Relaxed structures from a DFT study of C on B's site beside a vacancy of N in free-standing monolayer h-BN

They can include metastable forms and reference structures, such as a clean host or a free molecule. Learned potentials proposed many of the starting structures, and made any amorphous part.

A slab (B80CN80, charge +1, net moment 1 μB), relaxed in HSE06:
161
Lattice="22.4557 0 0 -11.2278 19.4472 0 0 0 16" pbc="T T F"
B 9.971 0.004 7.945
B 12.486 0.004 7.945
N 7.445 1.443 7.939
N 9.968 1.442 7.932
N 12.488 1.442 7.932
N 15.012 1.443 7.939
B -1.083 2.222 7.936
B 1.084 2.222 7.936
B 3.651 2.166 7.944
B 6.189 2.159 7.937
B 8.711 2.157 7.928
B 11.228 2.156 7.925
B 13.745 2.157 7.929
B 16.267 2.159 7.937
B 18.805 2.166 7.944
N -1.215 3.633 7.929
N 1.216 3.633 7.929
N 3.7 3.598 7.927
N 6.207 3.595 7.923
N 8.717 3.594 7.917
N 11.228 3.593 7.915
N 13.74 3.594 7.918
N 16.25 3.595 7.923
N 18.756 3.598 7.928
B -2.478 4.344 7.927
B 2.479 4.344 7.926
B 4.966 4.318 7.922
B 7.468 4.312 7.917
B 9.975 4.309 7.914
B 12.482 4.309 7.914
B 14.989 4.312 7.918
B 17.491 4.318 7.923
B 0.001 4.394 7.924
N 9.976 5.748 7.913
N 12.481 5.748 7.913
N -2.484 5.777 7.922
N 0 5.808 7.92
N 2.485 5.777 7.921
N 4.974 5.757 7.918
N 7.473 5.75 7.915
N 14.984 5.75 7.916
N 17.483 5.757 7.919
B -3.737 6.493 7.922
B -1.251 6.519 7.922
B 1.252 6.519 7.921
B 3.738 6.493 7.921
B 6.229 6.475 7.918
B 8.727 6.467 7.916
B 11.228 6.464 7.916
B 13.73 6.467 7.917
B 16.228 6.475 7.919
N -3.738 7.931 7.926
N -1.248 7.95 7.925
N 1.249 7.95 7.924
N 3.739 7.931 7.924
N 6.231 7.914 7.925
N 8.728 7.906 7.925
N 11.228 7.904 7.926
N 13.728 7.906 7.926
N 16.226 7.914 7.926
B -4.988 8.645 7.931
B 4.989 8.645 7.93
B 7.482 8.629 7.932
B 9.979 8.621 7.934
B 12.478 8.621 7.935
B 14.975 8.629 7.933
B -2.498 8.664 7.929
B 0 8.671 7.928
B 2.499 8.664 7.928
N -4.989 10.085 7.943
N -2.496 10.101 7.938
N 0.001 10.107 7.936
N 2.497 10.101 7.937
N 4.99 10.085 7.941
N 7.482 10.07 7.947
N 14.974 10.07 7.949
B -3.745 10.816 7.947
B -1.249 10.825 7.942
B 1.25 10.825 7.941
B 3.746 10.816 7.945
N 0 18.738 7.949
B 2.43 0.02 8.006
B 4.939 0.009 7.972
B 7.456 0.006 7.954
B 15.001 0.006 7.954
B 17.517 0.009 7.972
B 20.027 0.02 8.006
N 4.91 1.445 7.951
N 17.547 1.445 7.951
N 2.334 1.452 7.958
N 20.123 1.452 7.958
N 9.979 10.061 7.952
N 12.478 10.061 7.953
B 6.238 10.797 7.952
B 8.731 10.78 7.96
B 11.228 10.773 7.963
B 13.726 10.78 7.961
B 16.219 10.797 7.954
N -6.238 12.24 7.97
N 6.239 12.24 7.968
N 8.731 12.222 7.979
N 11.228 12.215 7.985
N 13.726 12.222 7.98
N -3.747 12.257 7.959
N -1.249 12.264 7.952
N 1.25 12.264 7.951
N 3.748 12.257 7.957
B 7.487 12.947 7.982
B 9.979 12.925 7.993
B 12.478 12.925 7.993
B 14.97 12.947 7.983
B -4.995 12.97 7.97
B -2.499 12.981 7.959
B 0 12.984 7.955
B 2.5 12.981 7.958
B 4.996 12.97 7.968
N -7.49 14.393 7.998
N -5.002 14.415 7.98
N -2.503 14.423 7.966
N 0 14.425 7.961
N 2.504 14.423 7.965
N 5.003 14.415 7.979
N 7.491 14.393 7.996
N 9.98 14.369 8.011
N 12.477 14.369 8.012
B -6.249 15.126 7.993
B -3.752 15.138 7.975
B -1.251 15.142 7.964
B 1.252 15.142 7.963
B 3.753 15.138 7.973
B 6.25 15.126 7.991
B 8.736 15.09 8.01
B 11.228 15.057 8.021
B 13.72 15.09 8.01
N -8.748 16.542 8.019
N 8.749 16.542 8.018
N 11.228 16.506 8.035
N -6.267 16.576 7.997
N -3.763 16.581 7.975
N -1.254 16.583 7.963
N 1.255 16.583 7.962
N 3.764 16.581 7.974
N 6.268 16.576 7.995
B 9.996 17.202 8.032
B 12.461 17.202 8.033
B -7.512 17.286 8.008
B -5.013 17.297 7.981
B -2.508 17.298 7.964
B 0 17.298 7.958
B 2.509 17.298 7.964
B 5.014 17.297 7.98
B 7.513 17.286 8.007
N -7.561 18.741 7.999
N -5.037 18.739 7.97
N -2.517 18.738 7.955
N 2.518 18.738 7.955
N 5.038 18.739 7.969
N 7.562 18.741 7.999
N -10.057 18.677 8.051
N 10.057 18.677 8.051
C 11.228 19.279 8.087

A slab (B80CN80, charge +1, net moment 1 μB), relaxed in HSE06:
161
Lattice="22.4557 0 0 -11.2278 19.4472 0 0 0 16" pbc="T T F"
B 2.429 0.022 7.993
B 4.939 0.011 8.007
B 7.455 0.007 8.015
B 9.971 0.006 8.019
B 12.485 0.006 8.018
B 15.001 0.007 8.012
B 17.517 0.011 8.002
B 20.027 0.022 7.989
N 4.91 1.447 8.011
N 7.445 1.445 8.022
N 9.968 1.444 8.029
N 12.488 1.444 8.03
N 15.011 1.445 8.022
N 17.546 1.447 8.01
N 2.334 1.454 8.003
N 20.122 1.454 8.002
B -1.084 2.225 8.002
B 1.084 2.225 8.002
B 3.651 2.168 8.005
B 6.189 2.161 8.018
B 8.711 2.158 8.029
B 11.228 2.158 8.034
B 13.745 2.158 8.029
B 16.267 2.161 8.018
B 18.805 2.168 8.005
N -1.216 3.635 7.989
N 1.216 3.635 7.988
N 3.7 3.601 8
N 6.206 3.597 8.017
N 8.717 3.595 8.032
N 11.228 3.595 8.039
N 13.739 3.595 8.034
N 16.25 3.597 8.02
N 18.756 3.601 8.002
B -2.479 4.346 7.99
B 2.479 4.346 7.987
B 4.965 4.32 8.005
B 7.468 4.314 8.023
B 9.974 4.311 8.036
B 12.482 4.311 8.037
B 14.988 4.314 8.026
B 17.491 4.32 8.008
B 0 4.396 7.982
N 9.976 5.749 8.033
N 12.48 5.749 8.035
N -2.485 5.779 7.98
N 0 5.81 7.971
N 2.485 5.78 7.977
N 4.974 5.759 7.997
N 7.472 5.752 8.018
N 14.984 5.752 8.023
N 17.482 5.758 8.001
B -3.737 6.495 7.986
B -1.251 6.521 7.971
B 1.251 6.521 7.969
B 3.737 6.495 7.982
B 6.228 6.477 8.004
B 8.727 6.468 8.023
B 11.228 6.466 8.032
B 13.729 6.469 8.026
B 16.228 6.477 8.009
N -3.739 7.933 7.98
N 3.739 7.933 7.975
N 6.231 7.916 7.995
N 8.728 7.908 8.015
N 11.228 7.905 8.024
N 13.728 7.908 8.019
N 16.225 7.916 8.001
N -1.249 7.952 7.966
N 1.249 7.952 7.964
B -4.989 8.647 7.987
B 4.989 8.647 7.982
B 7.481 8.63 8.001
B 9.979 8.622 8.016
B 12.477 8.622 8.019
B 14.974 8.63 8.007
B -2.498 8.666 7.97
B 0 8.673 7.963
B 2.498 8.666 7.967
N -4.989 10.087 7.983
N -2.497 10.103 7.968
N 0 10.108 7.963
N 2.497 10.103 7.966
N 4.989 10.087 7.976
N 7.482 10.071 7.993
N 9.979 10.063 8.006
N 12.477 10.063 8.01
N 14.974 10.071 8
B -3.746 10.817 7.974
B -1.249 10.827 7.965
B 1.249 10.827 7.964
B 3.746 10.817 7.97
B 6.238 10.799 7.982
B 8.731 10.781 7.996
B 11.228 10.775 8.005
B 13.725 10.781 8.003
B 16.218 10.799 7.99
N -6.239 12.241 7.987
N 6.239 12.241 7.977
N 8.731 12.223 7.989
N 11.228 12.217 7.998
N 13.725 12.223 7.997
N -3.747 12.259 7.975
N -1.25 12.266 7.968
N 1.25 12.266 7.967
N 3.747 12.259 7.97
B 7.486 12.948 7.982
B 9.979 12.926 7.991
B 12.477 12.926 7.996
B 14.97 12.948 7.992
B -4.995 12.972 7.982
B -2.499 12.983 7.973
B 0 12.986 7.97
B 2.5 12.983 7.97
B 4.996 12.972 7.974
N -7.491 14.394 7.992
N -5.002 14.417 7.985
N -2.503 14.424 7.979
N 0 14.426 7.976
N 2.503 14.424 7.976
N 5.002 14.417 7.976
N 7.491 14.394 7.98
N 9.979 14.37 7.988
N 12.477 14.37 7.994
B -6.249 15.128 7.99
B -3.753 15.14 7.985
B -1.251 15.144 7.982
B 1.252 15.144 7.981
B 3.753 15.14 7.98
B 6.249 15.128 7.98
B 8.736 15.091 7.984
B 11.228 15.058 7.99
B 13.72 15.091 7.994
N -8.748 16.543 7.994
N 8.748 16.543 7.985
N 11.228 16.507 7.988
N -6.267 16.578 7.994
N -3.764 16.583 7.994
N -1.255 16.584 7.994
N 1.255 16.584 7.992
N 3.764 16.583 7.988
N 6.268 16.578 7.985
B 9.996 17.203 7.985
B 12.46 17.203 7.989
B -7.512 17.288 7.995
B -5.013 17.299 7.999
B -2.508 17.3 8
B 0 17.3 8
B 2.508 17.3 7.997
B 5.014 17.299 7.992
B 7.513 17.288 7.987
N -10.057 18.677 7.979
N -7.562 18.742 7.998
N -5.037 18.741 8.008
N -2.517 18.74 8.012
N 0 18.739 8.013
N 2.518 18.74 8.01
N 5.037 18.741 8.003
N 7.562 18.742 7.992
N 10.057 18.677 7.976
C 11.228 19.28 7.961

A slab (B80CN80), relaxed in HSE06:
161
Lattice="22.4557 0 0 -11.2278 19.4472 0 0 0 16" pbc="T T F"
C 11.228 19.339 7.59
N -10.067 18.675 7.914
N 10.068 18.675 7.914
B 2.382 0.013 8.122
B 20.074 0.013 8.122
N 11.228 16.502 8.092
B 10.008 17.233 8.083
B 12.448 17.233 8.083
N 9.981 14.37 8.245
N 12.476 14.37 8.244
B 8.743 15.104 8.234
B 11.228 15.071 8.195
B 13.714 15.104 8.233
N -8.756 16.547 8.179
N 8.757 16.547 8.18
N -6.271 16.577 8.226
N 6.272 16.577 8.226
B -7.526 17.294 8.185
B -5.023 17.298 8.244
B 5.024 17.298 8.244
B 7.527 17.294 8.185
N -7.575 18.74 8.179
N 7.575 18.74 8.179
B 4.913 0.004 8.251
B 7.442 0.003 8.274
B 9.967 0.003 8.275
B 12.49 0.003 8.275
B 15.014 0.003 8.273
B 17.543 0.004 8.251
N 2.289 1.439 8.328
N 4.887 1.441 8.304
N 7.434 1.44 8.299
N 9.965 1.44 8.295
N 12.492 1.44 8.295
N 15.023 1.44 8.298
N 17.569 1.441 8.303
N 20.167 1.439 8.328
B 3.602 2.147 8.34
B 18.854 2.147 8.338
B 6.165 2.15 8.32
B 8.701 2.151 8.311
B 11.228 2.152 8.308
B 13.756 2.151 8.311
B 16.292 2.15 8.319
N 8.711 3.59 8.34
N 11.228 3.59 8.335
N 13.745 3.59 8.339
B 9.971 4.304 8.349
B 12.486 4.304 8.348
N -6.24 12.241 8.334
N 6.241 12.241 8.336
N 8.732 12.222 8.331
N 11.228 12.215 8.323
N 13.725 12.222 8.33
N -3.748 12.259 8.336
N -1.25 12.267 8.336
N 1.25 12.267 8.337
N 3.748 12.259 8.338
B 9.98 12.932 8.302
B 12.477 12.932 8.301
B -4.998 12.974 8.319
B -2.5 12.983 8.322
B 0 12.986 8.324
B 2.501 12.983 8.324
B 4.998 12.974 8.321
B 7.489 12.954 8.314
B 14.967 12.954 8.312
N -7.494 14.396 8.271
N -5.004 14.416 8.287
N -2.504 14.424 8.296
N 0 14.426 8.299
N 2.504 14.424 8.297
N 5.004 14.416 8.288
N 7.494 14.396 8.273
B -6.255 15.132 8.26
B -3.757 15.14 8.279
B -1.253 15.143 8.287
B 1.253 15.143 8.287
B 3.757 15.14 8.28
B 6.256 15.132 8.261
N -3.766 16.582 8.259
N -1.256 16.583 8.269
N 1.256 16.583 8.269
N 3.767 16.582 8.259
B -2.513 17.299 8.264
B 0 17.299 8.267
B 2.513 17.299 8.264
N -5.046 18.738 8.255
N -2.522 18.738 8.267
N 0 18.738 8.268
N 2.522 18.738 8.266
N 5.047 18.738 8.255
B -0.985 2.203 8.409
B 0.986 2.203 8.41
N -1.208 3.633 8.35
N 1.209 3.633 8.351
N 3.686 3.589 8.369
N 6.196 3.589 8.354
N 16.261 3.589 8.352
N 18.771 3.589 8.367
B -2.459 4.332 8.353
B 2.46 4.332 8.355
B 4.946 4.306 8.369
B 7.456 4.304 8.358
B 15 4.304 8.356
B 17.51 4.306 8.366
B 0 4.393 8.356
N 7.468 5.745 8.377
N 9.974 5.743 8.371
N 12.482 5.743 8.37
N 14.989 5.745 8.375
N -2.48 5.777 8.359
N 0 5.817 8.357
N 2.481 5.777 8.361
N 4.967 5.751 8.378
N 17.489 5.751 8.376
B -3.728 6.487 8.372
B -1.248 6.518 8.362
B 1.249 6.518 8.363
B 3.729 6.487 8.374
B 6.22 6.468 8.382
B 8.722 6.462 8.379
B 11.228 6.46 8.377
B 13.734 6.462 8.378
B 16.237 6.468 8.379
N -3.736 7.931 8.377
N 3.737 7.931 8.38
N 6.228 7.911 8.386
N 8.726 7.903 8.387
N 11.228 7.9 8.386
N 13.73 7.903 8.385
N 16.228 7.911 8.384
N -1.248 7.955 8.37
N 1.249 7.955 8.371
B -4.985 8.643 8.379
B 4.986 8.643 8.381
B 7.479 8.627 8.384
B 9.978 8.619 8.384
B 12.479 8.619 8.383
B 14.978 8.627 8.382
B -2.496 8.665 8.372
B 0 8.672 8.369
B 2.497 8.665 8.374
N -4.988 10.086 8.37
N -2.497 10.105 8.366
N 0 10.111 8.365
N 2.497 10.105 8.368
N 4.989 10.086 8.373
N 7.481 10.069 8.375
N 9.979 10.06 8.373
N 12.478 10.06 8.372
N 14.975 10.069 8.372
B -3.746 10.817 8.359
B -1.249 10.827 8.357
B 1.25 10.827 8.358
B 3.746 10.818 8.361
B 6.238 10.799 8.363
B 8.731 10.782 8.362
B 11.228 10.776 8.358
B 13.726 10.782 8.36
B 16.218 10.799 8.36

A slab (B80CN80, charge -1, net moment 1 μB), relaxed in HSE06:
161
Lattice="22.4557 0 0 -11.2278 19.4472 0 0 0 16" pbc="T T F"
N 8.717 16.497 7.445
B 17.535 0.001 7.54
N 6.23 12.226 7.525
N 8.729 12.209 7.517
N 11.23 12.209 7.549
B 7.479 12.932 7.498
B 9.978 12.922 7.513
B 4.986 12.96 7.522
N 2.491 14.423 7.533
N 4.985 14.399 7.49
N 7.474 14.366 7.46
N 9.974 14.355 7.484
N 12.472 14.372 7.548
B 1.243 15.147 7.55
B 3.744 15.135 7.507
B 6.235 15.109 7.466
B 8.722 15.071 7.458
B 11.221 15.07 7.516
N 6.241 16.546 7.46
N 11.216 16.497 7.527
N 1.247 16.587 7.549
N 3.751 16.575 7.506
B 9.968 17.179 7.495
B 2.506 17.3 7.538
B 5.009 17.291 7.494
B 7.494 17.257 7.46
N 9.977 18.584 7.538
N 5.034 18.73 7.525
N 7.521 18.689 7.49
B 8.78 19.397 7.528
B 4.904 0.023 7.643
B 7.44 0.013 7.633
B 9.969 0.009 7.616
B 12.494 0.006 7.595
B 15.017 0.004 7.569
B 2.359 0.055 7.644
N 20.26 1.348 7.603
N 9.977 1.446 7.641
N 12.509 1.442 7.627
N 15.052 1.438 7.619
N 17.628 1.433 7.622
B 13.787 2.149 7.641
B 11.247 2.153 7.646
N 8.735 7.901 7.646
N 11.241 7.897 7.649
B 7.483 8.622 7.637
B 9.988 8.614 7.628
B 12.494 8.614 7.648
N 4.985 10.082 7.618
N 7.482 10.062 7.589
N 9.985 10.053 7.59
N 12.486 10.056 7.617
B 3.739 10.813 7.612
B 6.233 10.787 7.576
B 8.733 10.772 7.564
B 11.235 10.771 7.584
B 13.733 10.782 7.621
N 13.726 12.225 7.594
N -6.245 12.254 7.626
N -3.754 12.273 7.637
N -1.257 12.28 7.629
N 1.242 12.273 7.599
N 3.737 12.253 7.559
B 12.477 12.934 7.561
B -5.004 12.987 7.622
B -2.508 12.995 7.62
B -0.008 12.993 7.598
B 2.491 12.982 7.562
B 14.962 12.968 7.603
N -7.506 14.414 7.592
N -5.014 14.432 7.607
N -2.513 14.437 7.598
N -0.01 14.434 7.572
B 13.698 15.129 7.575
B -6.267 15.151 7.602
B -3.766 15.154 7.601
B -1.261 15.153 7.582
N -8.78 16.578 7.587
N -6.286 16.595 7.606
N -3.775 16.595 7.601
N -1.263 16.592 7.581
B -7.546 17.32 7.608
B -5.035 17.314 7.611
B -2.52 17.309 7.598
B -0.005 17.305 7.573
B 12.414 17.282 7.58
N -10.121 18.737 7.63
N -2.523 18.747 7.614
N 0 18.743 7.592
N 2.52 18.738 7.563
N -7.591 18.762 7.629
N -5.051 18.752 7.626
C 11.081 19.376 7.646
B -0.547 1.429 7.703
N 7.445 1.45 7.658
N 2.332 1.488 7.681
N 4.905 1.458 7.677
B 16.349 2.143 7.654
B 18.98 2.141 7.716
B 3.624 2.177 7.713
B 6.176 2.163 7.681
B 8.713 2.157 7.66
N 6.205 3.601 7.704
N 8.725 3.595 7.677
N 11.248 3.591 7.666
N 13.774 3.587 7.672
N 16.304 3.58 7.713
B 4.947 4.32 7.743
B 7.465 4.309 7.693
B 9.987 4.304 7.674
B 12.513 4.299 7.674
B 15.044 4.294 7.702
N 7.478 5.75 7.693
N 9.989 5.743 7.673
N 12.503 5.74 7.68
N 15.014 5.738 7.722
B 6.224 6.471 7.708
B 8.733 6.46 7.672
B 11.247 6.455 7.668
B 13.761 6.454 7.694
N 3.737 7.938 7.738
N 6.233 7.913 7.676
N 13.745 7.899 7.678
N 16.242 7.91 7.732
B -4.974 8.648 7.737
B 4.983 8.641 7.676
B 14.995 8.622 7.687
B 2.49 8.667 7.736
N -4.988 10.097 7.688
N -2.499 10.122 7.712
N -0.003 10.126 7.704
N 2.492 10.109 7.663
N 14.981 10.07 7.654
B -6.235 10.807 7.655
B -3.747 10.828 7.678
B -1.253 10.837 7.682
B 1.244 10.832 7.654
B 1.027 2.262 7.762
N 3.691 3.614 7.768
B 17.579 4.283 7.814
N 17.515 5.744 7.832
N 4.974 5.763 7.753
B 3.724 6.493 7.793
B 16.27 6.456 7.762
N -3.731 7.947 7.796
N 1.248 7.97 7.809
B -2.491 8.676 7.79
B -0.001 8.684 7.792
N 18.835 3.575 7.899
B 2.443 4.347 7.886
N 2.485 5.795 7.886
B -3.704 6.493 7.875
B 1.236 6.526 7.909
N -1.245 7.981 7.857
N 1.202 3.661 7.989
N -2.472 5.812 8.006
N 0.006 5.845 8.034
B -1.24 6.535 7.982
B -2.383 4.342 8.19
B -0.056 4.39 8.234
N -1.212 3.719 8.555

A slab (B80CN80), relaxed in HSE06:
161
Lattice="22.4557 0 0 -11.2278 19.4472 0 0 0 16" pbc="T T F"
B -0.981 2.201 7.597
B 0.989 2.202 7.597
N 3.689 3.587 7.648
N 6.199 3.586 7.647
B 7.46 4.302 7.647
B 9.974 4.301 7.649
N 7.471 5.743 7.647
N 9.978 5.741 7.646
B 8.725 6.459 7.649
B 4.917 0.002 7.734
B 7.446 0 7.703
B 9.97 0 7.695
B 12.493 0 7.693
B 15.018 0 7.7
B 17.546 0.002 7.731
N 2.293 1.437 7.666
N 4.89 1.438 7.682
N 7.437 1.438 7.677
N 9.968 1.437 7.674
N 12.495 1.437 7.674
N 15.026 1.438 7.676
N 17.573 1.438 7.682
N 20.17 1.438 7.666
B 3.606 2.145 7.658
B 6.168 2.148 7.667
B 8.704 2.148 7.666
B 11.232 2.149 7.666
B 13.759 2.148 7.667
B 16.295 2.148 7.668
B 18.858 2.145 7.66
N -1.204 3.63 7.684
N 1.212 3.631 7.681
N 8.715 3.587 7.651
N 11.232 3.587 7.653
N 13.749 3.587 7.654
N 16.264 3.586 7.653
N 18.774 3.587 7.653
B -2.456 4.329 7.688
B 2.463 4.329 7.682
B 4.95 4.303 7.65
B 12.489 4.301 7.652
B 15.004 4.302 7.654
B 17.514 4.303 7.659
B 0.004 4.39 7.692
N 4.97 5.748 7.661
N 12.486 5.741 7.651
N 14.992 5.743 7.658
N 17.493 5.748 7.674
N -2.476 5.774 7.708
N 0.004 5.814 7.716
N 2.484 5.774 7.699
B -3.725 6.485 7.697
B -1.245 6.516 7.72
B 1.252 6.516 7.714
B 3.733 6.485 7.684
B 6.223 6.465 7.657
B 11.232 6.457 7.652
B 13.738 6.459 7.659
B 16.24 6.465 7.672
N -3.733 7.928 7.709
N 3.741 7.928 7.692
N 6.232 7.909 7.667
N 8.73 7.9 7.658
N 11.232 7.898 7.661
N 13.734 7.9 7.67
N 16.232 7.909 7.686
N -1.245 7.952 7.728
N 1.252 7.952 7.721
B -4.982 8.64 7.703
B 4.989 8.641 7.684
B 7.482 8.624 7.669
B 9.981 8.616 7.666
B 12.482 8.616 7.673
B 14.981 8.624 7.685
B -2.493 8.662 7.723
B 0.004 8.669 7.728
B 2.5 8.662 7.711
N -4.985 10.083 7.715
N -2.493 10.102 7.729
N 0.004 10.108 7.731
N 2.501 10.102 7.717
N 4.993 10.083 7.696
N 7.485 10.066 7.684
N 9.982 10.057 7.684
N 12.481 10.057 7.691
N 14.978 10.066 7.701
B -6.234 10.796 7.716
B -3.742 10.815 7.727
B -1.246 10.824 7.734
B 1.253 10.824 7.728
B 3.75 10.815 7.712
B 6.241 10.796 7.698
B 8.734 10.779 7.695
B 11.232 10.773 7.701
B 13.729 10.779 7.706
N -6.236 12.238 7.733
N 6.244 12.239 7.716
N 8.735 12.22 7.72
N 11.232 12.213 7.731
N 13.728 12.219 7.731
N -3.744 12.256 7.737
N -1.246 12.264 7.738
N 1.254 12.264 7.732
N 3.752 12.256 7.722
B 9.983 12.93 7.745
B 12.48 12.93 7.75
B -4.994 12.971 7.742
B -2.497 12.98 7.741
B 0.004 12.984 7.737
B 2.505 12.98 7.73
B 5.002 12.971 7.726
B 7.493 12.951 7.73
B 14.971 12.951 7.744
N -2.5 14.421 7.744
N 0.004 14.424 7.737
N 2.508 14.421 7.735
N 5.008 14.414 7.74
B -3.753 15.138 7.75
B -1.249 15.141 7.738
B 1.257 15.141 7.734
B 3.761 15.138 7.739
N -3.763 16.579 7.747
N -1.252 16.581 7.73
N 1.26 16.581 7.726
N 3.77 16.579 7.737
B -2.509 17.296 7.729
B 0.004 17.296 7.72
B 2.517 17.296 7.723
B 5.027 17.296 7.747
N -5.043 18.735 7.729
N -2.518 18.735 7.709
N 0.004 18.735 7.703
N 2.526 18.735 7.705
N 5.05 18.735 7.723
N -7.49 14.393 7.769
N -5 14.414 7.755
N 7.498 14.393 7.757
N 9.984 14.368 7.789
N 12.479 14.367 7.793
B -6.252 15.13 7.771
B 6.259 15.13 7.758
B 8.746 15.102 7.79
B 11.232 15.069 7.833
B 13.717 15.102 7.797
N -8.752 16.545 7.834
N 8.76 16.545 7.828
N -6.268 16.574 7.785
N 6.276 16.574 7.775
B -7.523 17.292 7.82
B -5.02 17.296 7.755
B 7.53 17.292 7.812
N -7.571 18.738 7.813
N 7.579 18.737 7.808
B 2.386 0.011 7.871
B 20.077 0.011 7.868
N 11.232 16.501 7.921
B 10.011 17.232 7.921
B 12.452 17.232 7.924
N -10.064 18.675 8.083
N 10.071 18.675 8.08
C 11.231 19.34 8.403

A slab (B80CN80, charge -2), relaxed in HSE06:
161
Lattice="22.4557 0 0 -11.2278 19.4472 0 0 0 16" pbc="T T F"
B 9.966 0.004 7.642
B 12.489 0.004 7.642
N 2.292 1.441 7.63
N 4.888 1.442 7.637
N 7.434 1.442 7.626
N 9.964 1.442 7.622
N 12.491 1.442 7.622
N 15.022 1.442 7.626
N 17.568 1.442 7.636
N 20.163 1.441 7.63
B 3.6 2.147 7.627
B 18.856 2.147 7.626
B -0.98 2.196 7.572
B 0.98 2.196 7.571
B 6.163 2.151 7.621
B 8.7 2.153 7.617
B 11.228 2.153 7.617
B 13.756 2.153 7.618
B 16.292 2.151 7.621
N 3.685 3.591 7.625
N 6.195 3.591 7.612
N 8.711 3.592 7.608
N 11.228 3.592 7.609
N 13.745 3.592 7.608
N 16.261 3.591 7.611
N 18.771 3.591 7.624
B 4.944 4.307 7.626
B 7.455 4.306 7.615
B 9.97 4.306 7.61
B 12.486 4.306 7.61
B 15.001 4.306 7.614
B 17.512 4.307 7.625
N 7.467 5.748 7.625
N 9.974 5.746 7.618
N 12.482 5.746 7.618
N 14.989 5.748 7.624
B 6.219 6.47 7.649
B 8.721 6.465 7.631
B 11.228 6.463 7.629
B 13.734 6.465 7.63
B 16.237 6.47 7.647
N 11.228 7.903 7.648
B 4.912 0.005 7.691
B 7.442 0.004 7.652
B 15.014 0.004 7.652
B 17.543 0.005 7.69
N -1.206 3.628 7.7
N 1.206 3.629 7.7
B -2.456 4.328 7.688
B 2.457 4.328 7.689
B 0 4.389 7.721
N -2.479 5.776 7.713
N 0 5.815 7.743
N 2.479 5.776 7.714
N 4.966 5.752 7.653
N 17.49 5.752 7.652
B -3.727 6.487 7.689
B -1.248 6.517 7.734
B 1.248 6.517 7.735
B 3.727 6.487 7.69
N -3.736 7.931 7.701
N 3.736 7.931 7.702
N 6.228 7.913 7.668
N 8.726 7.906 7.653
N 13.73 7.906 7.652
N 16.228 7.913 7.667
N -1.248 7.954 7.739
N 1.248 7.954 7.739
B -4.985 8.644 7.69
B 4.985 8.645 7.691
B 7.478 8.629 7.671
B 9.977 8.623 7.663
B 12.478 8.623 7.663
B 14.978 8.629 7.669
B -2.496 8.665 7.723
B 0 8.672 7.741
B 2.496 8.665 7.723
N -4.989 10.087 7.703
N -2.497 10.105 7.723
N 0 10.111 7.734
N 2.497 10.105 7.723
N 4.989 10.087 7.704
N 7.481 10.071 7.693
N 9.978 10.063 7.692
N 12.477 10.063 7.691
N 14.974 10.071 7.691
B -6.238 10.802 7.705
B -3.746 10.818 7.715
B -1.249 10.827 7.727
B 1.249 10.827 7.727
B 3.746 10.818 7.716
B 6.238 10.802 7.706
B 8.731 10.786 7.707
B 11.228 10.781 7.712
B 13.725 10.786 7.707
N -6.24 12.244 7.722
N 6.241 12.244 7.723
N 8.732 12.226 7.737
N 13.724 12.226 7.736
N -3.748 12.26 7.718
N -1.25 12.268 7.722
N 1.25 12.268 7.722
N 3.748 12.26 7.719
B -4.998 12.975 7.724
B -2.501 12.984 7.718
B 0 12.987 7.72
B 2.501 12.984 7.718
B 4.998 12.975 7.725
B 7.49 12.958 7.741
B 14.966 12.958 7.74
N -5.004 14.418 7.729
N -2.504 14.425 7.711
N 0 14.427 7.707
N 2.504 14.425 7.712
N 5.004 14.418 7.73
B -6.256 15.135 7.748
B -3.757 15.142 7.716
B -1.253 15.145 7.701
B 1.253 15.145 7.701
B 3.757 15.142 7.717
B 6.256 15.135 7.748
N -3.766 16.583 7.703
N -1.256 16.584 7.684
N 1.256 16.584 7.684
N 3.766 16.583 7.703
B -5.024 17.299 7.712
B -2.513 17.3 7.681
B 0 17.3 7.673
B 2.513 17.3 7.681
B 5.024 17.299 7.712
N -5.046 18.739 7.68
N -2.522 18.739 7.656
N 0 18.739 7.651
N 2.522 18.739 7.656
N 5.046 18.739 7.68
B 2.38 0.014 7.834
B 20.076 0.014 7.834
N 11.228 12.219 7.751
B 9.98 12.939 7.763
B 12.476 12.939 7.763
N -7.495 14.4 7.763
N 7.495 14.4 7.763
N 9.981 14.376 7.811
N 12.475 14.376 7.811
B 8.744 15.112 7.804
B 13.712 15.112 7.804
N -8.757 16.554 7.833
N -6.271 16.579 7.754
N 6.271 16.579 7.754
N 8.757 16.554 7.833
B -7.527 17.297 7.799
B 7.527 17.297 7.799
N -7.573 18.742 7.777
N 7.573 18.741 7.777
B 11.228 15.082 7.864
B 10.009 17.249 7.926
B 12.447 17.249 7.926
N 11.228 16.511 7.954
N -10.066 18.69 8.073
N 10.066 18.69 8.072
C 11.228 19.358 8.429
